Relaxed structures from a DFT study of In(NMe2)3 adsorbed on fluorinated bixbyite In2O3(111), with 10.1 F per nm²

They can include metastable forms and reference structures, such as a clean host or a free molecule. Learned potentials proposed many of the starting structures, and made any amorphous part.

A slab (C6F18H18In49N3O63), relaxed in r2SCAN+rVV10 with the first 40 atoms held:
157
Lattice="14.3236 0 0 -7.1618 12.4046 0 0 0 33" pbc="T T F"
O -0.072 6.263 5
O 1.769 9.211 5
O -1.705 9.331 5
O 3.417 6.011 5.369
O -3.668 6.436 5.37
O 0.243 12.359 5.369
O 10.505 0.03 5.508
O 8.788 2.981 5.468
O 1.933 3.287 5.507
O 5.347 3.3 5.468
O 7.343 6.12 5.468
O 9.039 9.083 5.508
In -0.003 8.268 5.784
In 6.966 1.944 5.857
In 9.152 5.06 5.857
In 5.36 5.396 5.857
In -1.804 5.543 5.966
In 3.259 8.071 5.965
In -1.462 11.191 5.966
In 10.611 2.016 6.104
In 3.6 2.203 6.105
In 1.517 5.307 6.093
In 7.268 8.181 6.105
In -3.327 8.433 6.094
In 1.802 11.065 6.093
In 0.326 2.225 6.333
In -5.4 11.005 6.333
In 5.066 11.575 6.333
O 1.904 0.682 6.372
O 12.775 1.308 6.37
O 6.798 10.41 6.373
O 5.116 0.781 6.595
O 11.085 4.04 6.595
O 5.277 7.579 6.595
O -0.346 4.232 6.854
O 3.665 9.989 6.854
O -3.326 10.585 6.854
O 1.596 7.308 7.069
O -1.633 7.364 7.07
O 0.03 10.133 7.069
O 7.216 2.237 7.914
O 8.781 5.157 7.911
O 5.381 5.056 7.962
O 10.552 1.814 8.198
O 3.447 2.393 8.235
O 7.451 8.172 8.227
O -3.927 8.306 8.349
O 1.979 11.615 8.322
O 0.308 2.007 8.498
O 1.927 4.891 8.454
O -5.618 11.152 8.488
O 5.317 11.673 8.457
In 10.512 4.051 8.74
In 2.052 0.843 8.796
In 5.343 1.309 8.777
In 12.573 1.348 8.754
In 5.584 7.069 8.827
In 6.851 10.174 8.78
In 3.548 10.327 8.949
In 8.724 1.169 9.042
In 7.139 4.094 8.957
In -0.002 4.188 9.007
In -3.587 10.304 8.986
In 8.934 6.952 9.114
In -2.057 7.397 9.127
In 0.248 10.484 9.118
In 1.789 6.96 9.151
In 3.791 4.267 9.29
O -1.946 3.391 9.529
O 5.16 9.036 9.501
O -3.281 12.356 9.529
O 6.866 0.112 9.591
O -0.26 6.307 9.637
O -1.6 9.493 9.555
O 10.787 5.933 9.728
O 1.82 9.031 9.697
O 8.923 3.254 9.913
O 7.091 5.928 9.949
O 3.809 6.419 9.892
O 5.499 3.102 9.98
O 12.71 0.909 10.849
O 1.694 0.96 10.933
O 7.177 10.423 10.903
O 3.697 10.82 10.99
O 9.111 0.864 11.101
O 0.146 3.961 11.213
O 8.833 7.553 11.17
O -3.832 10.204 11.154
O 3.324 3.945 11.431
F 1.723 6.392 11.445
O 0.162 10.599 11.45
O -2.033 7.486 11.457
F 5.839 7.461 11.649
In -1.645 2.921 11.66
In -1.686 9.493 11.733
In 5.326 9.529 11.72
In -3.619 12.27 11.744
In 7.222 0.223 11.798
In -0.363 6.154 11.817
In 7.185 12.337 11.764
O 5.32 0.954 11.909
In 10.55 6.478 11.94
In 1.978 9.615 11.855
In 9.179 2.941 12.021
F 7.152 3.604 11.994
In 7.446 5.977 12.022
In 10.884 0.186 12.054
In 1.688 2.846 12.077
F -2.245 4.904 12.134
In 3.77 6.473 12.078
In 5.105 2.998 12.16
In 8.785 9.373 12.168
O 9.28 4.977 12.418
F 0.28 8.276 12.443
O 3.598 8.537 12.431
F 5.419 5.19 12.487
O 11.028 2.188 12.664
F -0.076 1.771 12.937
F -5.484 11.454 12.93
F 5.488 11.576 12.937
F 3.034 1.521 13.087
F -2.196 10.971 13.069
F 6.958 9.302 13.193
F 2.311 11.351 13.176
F 7.963 1.56 13.292
F -4.054 8.264 13.255
F -0.334 5.715 13.737
F 7.509 6.649 13.888
F 1.772 3.756 13.954
N 3.516 6.272 14.285
N 5.193 3.077 14.416
H 1.381 6.366 14.375
H 6.511 4.774 14.53
H 2.221 7.934 14.489
H 5.608 6.704 14.56
H 7.291 3.19 14.702
H 4.519 8.085 14.72
H 4.271 1.189 14.779
H 6.045 1.17 14.761
C 2.254 6.878 14.774
C 6.4 3.774 14.94
C 4.633 7.018 14.927
In 3.493 4.257 15.038
C 5.162 1.739 15.06
H 2.225 6.83 15.87
H 6.342 3.853 16.033
H 4.591 6.884 16.015
H 5.188 1.849 16.149
H 0.852 4.589 16.379
N 2.828 4.167 16.976
H 1.033 3.038 17.209
C 1.394 4.077 17.176
H 4.647 3.611 17.868
C 3.572 3.488 18.011
H 3.355 2.409 18.068
H 1.122 4.546 18.132
H 3.321 3.914 18.993

A slab (C6F18H18In49N3O63), relaxed in r2SCAN+rVV10 with the first 40 atoms held:
157
Lattice="14.3236 0 0 -7.1618 12.4046 0 0 0 33" pbc="T T F"
O -0.072 6.263 5
O 1.769 9.211 5
O -1.705 9.331 5
O 3.417 6.011 5.369
O -3.668 6.436 5.37
O 0.243 12.359 5.369
O 10.505 0.03 5.508
O 8.788 2.981 5.468
O 1.933 3.287 5.507
O 5.347 3.3 5.468
O 7.343 6.12 5.468
O 9.039 9.083 5.508
In -0.003 8.268 5.784
In 6.966 1.944 5.857
In 9.152 5.06 5.857
In 5.36 5.396 5.857
In -1.804 5.543 5.966
In 3.259 8.071 5.965
In -1.462 11.191 5.966
In 10.611 2.016 6.104
In 3.6 2.203 6.105
In 1.517 5.307 6.093
In 7.268 8.181 6.105
In -3.327 8.433 6.094
In 1.802 11.065 6.093
In 0.326 2.225 6.333
In -5.4 11.005 6.333
In 5.066 11.575 6.333
O 1.904 0.682 6.372
O 12.775 1.308 6.37
O 6.798 10.41 6.373
O 5.116 0.781 6.595
O 11.085 4.04 6.595
O 5.277 7.579 6.595
O -0.346 4.232 6.854
O 3.665 9.989 6.854
O -3.326 10.585 6.854
O 1.596 7.308 7.069
O -1.633 7.364 7.07
O 0.03 10.133 7.069
O 7.198 2.239 7.932
O 8.792 5.157 7.921
O 5.406 5.042 7.957
O 10.55 1.821 8.204
O 3.438 2.396 8.233
O 7.463 8.168 8.231
O 1.986 11.616 8.33
O 1.923 4.899 8.428
O -3.925 8.291 8.361
O 0.298 2.004 8.49
O -5.612 11.125 8.474
O 5.314 11.676 8.462
In 10.505 4.048 8.744
In 2.046 0.831 8.805
In 5.34 1.32 8.78
In 12.573 1.349 8.762
In 5.612 7.074 8.809
In 6.858 10.179 8.807
In 7.125 4.093 8.982
In 0.021 4.168 9.007
In -3.585 10.3 8.981
In 3.557 10.328 8.966
In 8.724 1.163 9.058
In 8.935 6.945 9.141
In 1.789 6.985 9.116
In -2.062 7.397 9.119
In 0.255 10.481 9.129
In 3.76 4.277 9.275
O -1.948 3.412 9.541
O 5.169 9.039 9.5
O -3.246 12.343 9.479
O 6.866 0.11 9.609
O -0.27 6.311 9.587
O -1.595 9.485 9.562
O 1.827 9.048 9.708
O 10.803 5.919 9.771
O 3.821 6.435 9.788
O 8.913 3.243 9.921
O 5.421 3.13 10.015
O 7.111 5.919 9.972
O 1.717 0.801 10.879
O 12.707 0.926 10.859
O 7.173 10.43 10.933
O 3.716 10.779 11.034
O 9.108 0.84 11.116
O 0.166 3.991 11.189
O 8.85 7.557 11.201
O -3.819 10.222 11.154
F 1.732 6.586 11.311
O 3.262 4.202 11.535
O -2.006 7.487 11.48
O 0.175 10.564 11.481
In -1.632 2.953 11.648
F 5.857 7.458 11.585
In -0.325 6.207 11.747
In -1.72 9.521 11.738
In -3.656 12.341 11.682
In 7.195 0.203 11.807
In 5.339 9.507 11.755
In -7.106 12.392 11.766
O 5.303 0.982 11.915
In 1.996 9.56 11.899
In 9.153 2.927 12.027
F 7.127 3.596 11.988
In 3.792 6.416 11.956
In 10.57 6.471 11.954
In 10.9 0.184 12.055
In 7.455 5.987 12.063
In 5.02 3.041 12.182
In 8.796 9.407 12.167
F -2.086 4.982 12.411
O 9.301 4.969 12.435
O 3.615 8.433 12.468
O 11.031 2.216 12.641
F 5.442 5.237 12.555
F 0.263 8.23 12.559
In 1.597 3.495 12.672
F -0.065 1.905 12.927
F 3.05 1.861 12.872
F -5.457 11.48 12.988
F 5.529 11.633 12.956
F -2.185 11.008 13.072
F -4.016 8.28 13.249
F 6.975 9.286 13.207
F 2.351 11.315 13.193
F 7.968 1.532 13.296
F 0.554 5.356 13.378
F 3.22 5.771 13.911
F 7.429 6.646 13.932
N 5.251 3.089 14.421
H 4.39 1.151 14.627
H 7.36 3.208 14.623
H 6.55 4.791 14.578
H 2.254 1.231 14.793
H 6.153 1.203 14.752
N 1.73 3.293 14.914
C 6.476 3.765 14.934
C 5.229 1.726 15.007
H 0.587 1.547 15.275
In 3.651 4.238 15.294
C 1.62 1.888 15.376
H -0.286 3.812 15.378
H 0.866 5.142 15.541
C 0.729 4.074 15.688
H 6.453 3.783 16.03
H 5.17 1.776 16.102
H 5.548 6.401 16.114
H 1.895 1.814 16.434
H 0.83 3.836 16.752
H 4.134 7.242 16.77
C 4.83 6.406 16.938
N 4.162 5.118 17.069
H 5.386 6.621 17.86
H 2.407 5.854 18.065
C 3.217 5.113 18.167
H 2.762 4.126 18.286
H 3.744 5.344 19.103

A slab (C6F18H18In49N3O63), relaxed in r2SCAN+rVV10 with the first 40 atoms held:
157
Lattice="14.3236 0 0 -7.1618 12.4046 0 0 0 33" pbc="T T F"
O -0.072 6.263 5
O 1.769 9.211 5
O -1.705 9.331 5
O 3.417 6.011 5.369
O -3.668 6.436 5.37
O 0.243 12.359 5.369
O 10.505 0.03 5.508
O 8.788 2.981 5.468
O 1.933 3.287 5.507
O 5.347 3.3 5.468
O 7.343 6.12 5.468
O 9.039 9.083 5.508
In -0.003 8.268 5.784
In 6.966 1.944 5.857
In 9.152 5.06 5.857
In 5.36 5.396 5.857
In -1.804 5.543 5.966
In 3.259 8.071 5.965
In -1.462 11.191 5.966
In 10.611 2.016 6.104
In 3.6 2.203 6.105
In 1.517 5.307 6.093
In 7.268 8.181 6.105
In -3.327 8.433 6.094
In 1.802 11.065 6.093
In 0.326 2.225 6.333
In -5.4 11.005 6.333
In 5.066 11.575 6.333
O 1.904 0.682 6.372
O 12.775 1.308 6.37
O 6.798 10.41 6.373
O 5.116 0.781 6.595
O 11.085 4.04 6.595
O 5.277 7.579 6.595
O -0.346 4.232 6.854
O 3.665 9.989 6.854
O -3.326 10.585 6.854
O 1.596 7.308 7.069
O -1.633 7.364 7.07
O 0.03 10.133 7.069
O 7.266 2.175 7.943
O 5.453 5.047 7.929
O 8.791 5.119 7.933
O 10.519 1.821 8.243
O 3.445 2.379 8.218
O 7.481 8.159 8.249
O -3.943 8.273 8.343
O 1.912 4.921 8.361
O 1.972 11.64 8.402
O 0.312 1.993 8.498
O -5.618 11.137 8.485
O 5.308 11.669 8.462
In 5.365 1.28 8.741
In 2.054 0.838 8.83
In 12.57 1.344 8.757
In 10.501 4.023 8.798
In 5.617 7.09 8.766
In 6.861 10.189 8.807
In 7.178 4.058 8.946
In -3.577 10.273 8.949
In 0.02 4.184 8.975
In 3.552 10.321 8.967
In 3.787 4.301 9.102
In 1.767 6.995 9.111
In -2.108 7.351 9.121
In 0.261 10.482 9.149
In 8.732 1.165 9.245
In 8.966 6.915 9.179
O -1.92 3.386 9.522
O 5.194 9.04 9.536
O -1.59 9.445 9.547
O -3.245 12.315 9.452
O -0.289 6.336 9.586
O 6.838 0.118 9.721
O 3.82 6.471 9.724
O 1.849 9.039 9.712
O 10.78 5.899 9.778
O 5.484 3.112 9.896
O 7.09 5.91 9.945
O 8.91 3.246 10.076
O 12.751 0.913 10.865
O 7.157 10.469 10.95
O 1.788 0.864 10.956
O 3.716 10.808 11.02
O 0.189 4.05 11.128
O -3.864 10.132 11.078
O 3.289 4.176 11.193
F 1.701 6.455 11.307
O 8.868 7.497 11.292
O 9.003 0.848 11.395
O 0.2 10.527 11.453
In -1.561 2.926 11.622
O -2.068 7.466 11.562
In -3.706 12.17 11.646
In -0.378 6.183 11.742
F 5.78 7.361 11.678
In -1.648 9.463 11.701
In 5.299 9.513 11.743
In 0.09 0.051 11.809
In 6.997 0.178 11.924
In 4.863 2.979 11.919
In 3.786 6.349 11.882
In 2.009 9.577 11.925
O 5.039 0.965 11.998
In 7.404 6.062 11.987
In 10.905 0.17 12.127
F -2.171 4.923 12.15
In 8.723 9.435 12.085
F 6.979 2.708 12.18
In 9.121 2.878 12.271
In -3.752 6.534 12.359
O 3.6 8.372 12.414
In 1.7 3.772 12.541
F 5.545 4.972 12.49
O 9.107 4.991 12.547
F 0.271 8.155 12.54
O 11.11 2.21 12.643
F 0.095 2.053 12.922
F -2.21 10.95 12.969
F -5.47 11.461 12.989
F 5.589 11.639 12.973
F 6.916 9.123 13.156
F 3.128 2.511 13.312
F -4.206 8.514 13.348
F 2.656 11.139 13.317
F 0.324 5.157 13.456
F 2.94 5.327 13.498
F 7.422 0.146 13.855
F 7.415 6.38 14.06
H 11.627 4.047 14.294
N 8.653 2.992 14.53
H 6.613 3.617 14.496
N -3.431 6.03 14.575
H 6.855 1.862 14.734
H -1.45 5.231 14.722
C -2.486 4.933 14.894
In 8.952 5.125 14.885
C 7.239 2.854 14.97
H 9.139 1.026 15.133
H 10.52 2.147 15.063
C 9.467 2.052 15.327
H -2.162 7.582 15.276
H -3.894 7.921 15.42
C -3.142 7.144 15.499
H -2.575 4.659 15.954
H 7.176 3.005 16.056
H 6.574 6.534 16.317
H 9.349 2.247 16.4
H -3.119 6.778 16.532
N 8.344 5.552 16.845
C 6.989 5.946 17.133
H 6.323 5.082 17.309
H 9.979 4.548 17.7
C 8.945 4.819 17.929
H 6.959 6.553 18.05
H 8.4 3.89 18.177
H 8.955 5.426 18.846

A slab (C6F18H18In49N3O63), relaxed in r2SCAN+rVV10 with the first 40 atoms held:
157
Lattice="14.3236 0 0 -7.1618 12.4046 0 0 0 33" pbc="T T F"
O -0.072 6.263 5
O 1.769 9.211 5
O -1.705 9.331 5
O 3.417 6.011 5.369
O -3.668 6.436 5.37
O 0.243 12.359 5.369
O 10.505 0.03 5.508
O 8.788 2.981 5.468
O 1.933 3.287 5.507
O 5.347 3.3 5.468
O 7.343 6.12 5.468
O 9.039 9.083 5.508
In -0.003 8.268 5.784
In 6.966 1.944 5.857
In 9.152 5.06 5.857
In 5.36 5.396 5.857
In -1.804 5.543 5.966
In 3.259 8.071 5.965
In -1.462 11.191 5.966
In 10.611 2.016 6.104
In 3.6 2.203 6.105
In 1.517 5.307 6.093
In 7.268 8.181 6.105
In -3.327 8.433 6.094
In 1.802 11.065 6.093
In 0.326 2.225 6.333
In -5.4 11.005 6.333
In 5.066 11.575 6.333
O 1.904 0.682 6.372
O 12.775 1.308 6.37
O 6.798 10.41 6.373
O 5.116 0.781 6.595
O 11.085 4.04 6.595
O 5.277 7.579 6.595
O -0.346 4.232 6.854
O 3.665 9.989 6.854
O -3.326 10.585 6.854
O 1.596 7.308 7.069
O -1.633 7.364 7.07
O 0.03 10.133 7.069
O 7.262 2.193 7.944
O 5.474 5.059 7.941
O 8.781 5.121 7.939
O 10.521 1.815 8.236
O 3.444 2.385 8.21
O 7.487 8.15 8.257
O 1.911 4.922 8.351
O -3.956 8.267 8.355
O 1.966 11.64 8.388
O 0.316 1.992 8.493
O -5.616 11.139 8.477
O 5.308 11.67 8.455
In 5.371 1.287 8.736
In 2.059 0.839 8.826
In 12.572 1.344 8.752
In 10.498 4.02 8.793
In 5.646 7.078 8.8
In 6.863 10.188 8.793
In -3.571 10.271 8.94
In 7.186 4.077 8.998
In 0.022 4.185 8.972
In 3.543 10.321 8.957
In 3.788 4.306 9.092
In 1.762 6.997 9.108
In -2.118 7.347 9.123
In 8.727 1.163 9.236
In 8.959 6.899 9.231
In 0.257 10.479 9.15
O -3.241 12.32 9.437
O -1.917 3.384 9.508
O 5.191 9.044 9.518
O -1.591 9.438 9.545
O -0.29 6.334 9.58
O 6.835 0.116 9.713
O 3.815 6.473 9.71
O 1.85 9.039 9.704
O 10.786 5.886 9.765
O 5.477 3.112 9.886
O 7.12 5.916 10.044
O 8.92 3.226 10.066
O 12.761 0.911 10.852
O 7.167 10.48 10.923
O 1.796 0.867 10.95
O 3.704 10.818 11.002
O 0.189 4.05 11.12
O -3.855 10.148 11.054
O 3.265 4.162 11.172
F 1.694 6.462 11.301
O 9 0.834 11.385
O 8.888 7.504 11.351
O 0.195 10.518 11.436
O -2.079 7.455 11.549
In -1.556 2.926 11.608
F 5.745 7.382 11.638
In -3.697 12.176 11.634
In -0.384 6.18 11.738
In -1.652 9.449 11.707
In 5.282 9.528 11.703
In 0.094 0.053 11.795
In 6.996 0.176 11.919
In 4.851 2.974 11.9
In 3.774 6.354 11.86
In 1.999 9.584 11.929
O 5.042 0.966 11.994
In 10.904 0.172 12.122
F -2.16 4.918 12.148
In 8.75 9.459 12.054
F 6.972 2.686 12.169
In 7.394 6.155 12.174
In 9.12 2.875 12.254
F 5.518 4.968 12.394
In -3.738 6.519 12.414
O 3.589 8.38 12.408
In 1.697 3.768 12.538
O 9.111 4.981 12.528
F 0.255 8.154 12.538
O 11.116 2.209 12.607
F 0.104 2.051 12.911
F -2.217 10.956 12.946
F -5.472 11.459 12.981
F 5.593 11.629 12.951
F 6.905 9.129 13.081
F 3.134 2.518 13.31
F -4.111 8.589 13.32
F 2.691 11.129 13.315
F 0.333 5.159 13.448
F 2.957 5.327 13.483
F 0.259 12.393 13.837
H 11.583 3.995 14.267
H 6.637 3.329 14.449
N 7.277 6.314 14.418
N 8.709 2.858 14.496
N -3.441 5.989 14.59
H 5.566 5.046 14.658
H 8.636 7.944 14.671
H -1.478 5.14 14.751
H 5.246 6.775 14.828
H 6.997 1.638 14.852
C -2.524 4.86 14.896
In 8.965 4.968 14.901
H 10.615 2.067 14.981
C 7.318 2.67 14.99
C 5.973 5.979 15.03
H 9.262 0.914 15.107
C 7.739 7.536 15.133
H 6.968 8.305 15.126
C 9.574 1.95 15.278
H -2.056 7.366 15.412
H -3.725 7.939 15.394
C -3.103 7.065 15.543
H 11.673 4.566 15.945
H 7.267 2.927 16.056
H 6.089 5.899 16.115
H 7.966 7.277 16.173
H 9.485 2.166 16.348
H -3.228 6.704 16.569
F 8.863 5.016 16.894

A slab (C6F18H18In49N3O63), relaxed in r2SCAN+rVV10 with the first 40 atoms held:
157
Lattice="14.3236 0 0 -7.1618 12.4046 0 0 0 33" pbc="T T F"
O -0.072 6.263 5
O 1.769 9.211 5
O -1.705 9.331 5
O 3.417 6.011 5.369
O -3.668 6.436 5.37
O 0.243 12.359 5.369
O 10.505 0.03 5.508
O 8.788 2.981 5.468
O 1.933 3.287 5.507
O 5.347 3.3 5.468
O 7.343 6.12 5.468
O 9.039 9.083 5.508
In -0.003 8.268 5.784
In 6.966 1.944 5.857
In 9.152 5.06 5.857
In 5.36 5.396 5.857
In -1.804 5.543 5.966
In 3.259 8.071 5.965
In -1.462 11.191 5.966
In 10.611 2.016 6.104
In 3.6 2.203 6.105
In 1.517 5.307 6.093
In 7.268 8.181 6.105
In -3.327 8.433 6.094
In 1.802 11.065 6.093
In 0.326 2.225 6.333
In -5.4 11.005 6.333
In 5.066 11.575 6.333
O 1.904 0.682 6.372
O 12.775 1.308 6.37
O 6.798 10.41 6.373
O 5.116 0.781 6.595
O 11.085 4.04 6.595
O 5.277 7.579 6.595
O -0.346 4.232 6.854
O 3.665 9.989 6.854
O -3.326 10.585 6.854
O 1.596 7.308 7.069
O -1.633 7.364 7.07
O 0.03 10.133 7.069
O 7.267 2.175 7.944
O 5.453 5.046 7.93
O 8.796 5.121 7.936
O 10.519 1.823 8.245
O 3.445 2.378 8.22
O 7.48 8.16 8.25
O -3.942 8.271 8.347
O 1.912 4.921 8.364
O 1.972 11.639 8.404
O 0.311 1.994 8.501
O -5.617 11.136 8.487
O 5.307 11.669 8.464
In 5.364 1.278 8.739
In 2.054 0.838 8.83
In 12.57 1.345 8.755
In 10.503 4.026 8.799
In 5.614 7.091 8.763
In 6.86 10.19 8.806
In 7.176 4.058 8.943
In -3.576 10.273 8.948
In 0.02 4.184 8.975
In 3.552 10.319 8.967
In 3.787 4.3 9.103
In 1.767 6.995 9.111
In -2.107 7.351 9.121
In 0.261 10.481 9.149
In 8.732 1.163 9.242
In 8.963 6.917 9.177
O -1.921 3.389 9.525
O 5.195 9.039 9.54
O -1.59 9.444 9.548
O -3.244 12.315 9.456
O -0.29 6.335 9.589
O 6.838 0.118 9.723
O 3.82 6.471 9.726
O 1.848 9.038 9.715
O 10.775 5.903 9.801
O 5.486 3.11 9.897
O 7.086 5.908 9.944
O 8.91 3.247 10.076
O 12.748 0.913 10.867
O 1.788 0.866 10.959
O 7.156 10.469 10.952
O 3.715 10.806 11.022
O 0.189 4.05 11.131
O -3.863 10.13 11.08
O 3.291 4.176 11.196
F 1.703 6.452 11.308
O 8.859 7.495 11.292
O 9.004 0.846 11.395
O 0.199 10.525 11.457
In -1.562 2.926 11.623
O -2.059 7.468 11.568
In -3.706 12.17 11.647
In -0.373 6.183 11.746
F 5.78 7.359 11.687
In -1.65 9.466 11.702
In 5.3 9.512 11.743
In 0.089 0.051 11.809
In 6.997 0.175 11.924
In 4.863 2.976 11.918
In 3.785 6.348 11.883
In 2.009 9.575 11.927
O 5.04 0.963 12.008
In 7.399 6.059 11.984
In 10.908 0.169 12.126
In 8.722 9.435 12.085
F 6.981 2.711 12.187
F -2.17 4.923 12.161
In 9.121 2.872 12.258
In -3.751 6.528 12.328
O 3.601 8.372 12.419
In 1.702 3.77 12.541
F 5.547 4.969 12.498
O 9.106 4.986 12.546
F 0.281 8.153 12.549
O 11.107 2.212 12.648
F 0.093 2.052 12.926
F -2.213 10.948 12.977
F -5.469 11.459 12.992
F 5.59 11.641 12.977
F 6.918 9.121 13.161
F 3.129 2.512 13.318
F -4.208 8.501 13.343
F 2.657 11.14 13.32
F 0.327 5.155 13.461
F 2.942 5.327 13.501
F 7.426 0.151 13.856
F 7.417 6.367 14.067
H 11.654 4.056 14.307
N 8.645 2.985 14.534
H 6.607 3.614 14.504
N -3.432 6.03 14.575
H 6.848 1.857 14.726
H -1.442 5.259 14.728
In 8.965 5.109 14.845
C -2.473 4.948 14.902
C 7.231 2.847 14.973
H 9.135 1.019 15.125
H 10.515 2.143 15.06
C 9.463 2.044 15.325
H -2.194 7.607 15.274
H -3.93 7.915 15.416
C -3.165 7.15 15.498
H -2.558 4.679 15.964
H 7.166 2.986 16.06
H 6.573 6.527 16.28
H 9.345 2.23 16.401
H -3.132 6.787 16.532
N 8.316 5.51 16.823
C 6.982 5.961 17.115
H 6.301 5.119 17.329
H 9.957 4.528 17.683
C 8.933 4.823 17.923
H 6.982 6.599 18.01
H 8.378 3.914 18.214
H 8.965 5.466 18.815

The free adsorbate (C6H18InN3), relaxed in r2SCAN+rVV10:
28
C6H18InN3
In 0.021 0.028 0.038
C 2.929 -0.387 -0.824
N 1.645 -1.015 -0.607
C 1.77 -2.428 -0.331
H 3.61 -0.495 0.036
H 3.436 -0.837 -1.691
H 2.815 0.68 -1.024
H 0.788 -2.889 -0.208
H 2.365 -2.644 0.572
H 2.27 -2.937 -1.169
C -1.145 -1.913 2.091
N -1.445 -0.991 1.019
C -2.779 -0.445 1.131
H -1.233 -1.455 3.09
H -1.839 -2.767 2.069
H -0.132 -2.308 1.995
H -2.941 0.121 2.065
H -3.524 -1.254 1.117
H -3.001 0.217 0.292
C 0.429 2.341 -1.89
N -0.434 1.791 -0.869
C -1.224 2.812 -0.218
H -0.169 2.866 -2.65
H 1.157 3.07 -1.499
H 0.982 1.549 -2.399
H -0.61 3.595 0.255
H -1.877 3.315 -0.946
H -1.862 2.38 0.556
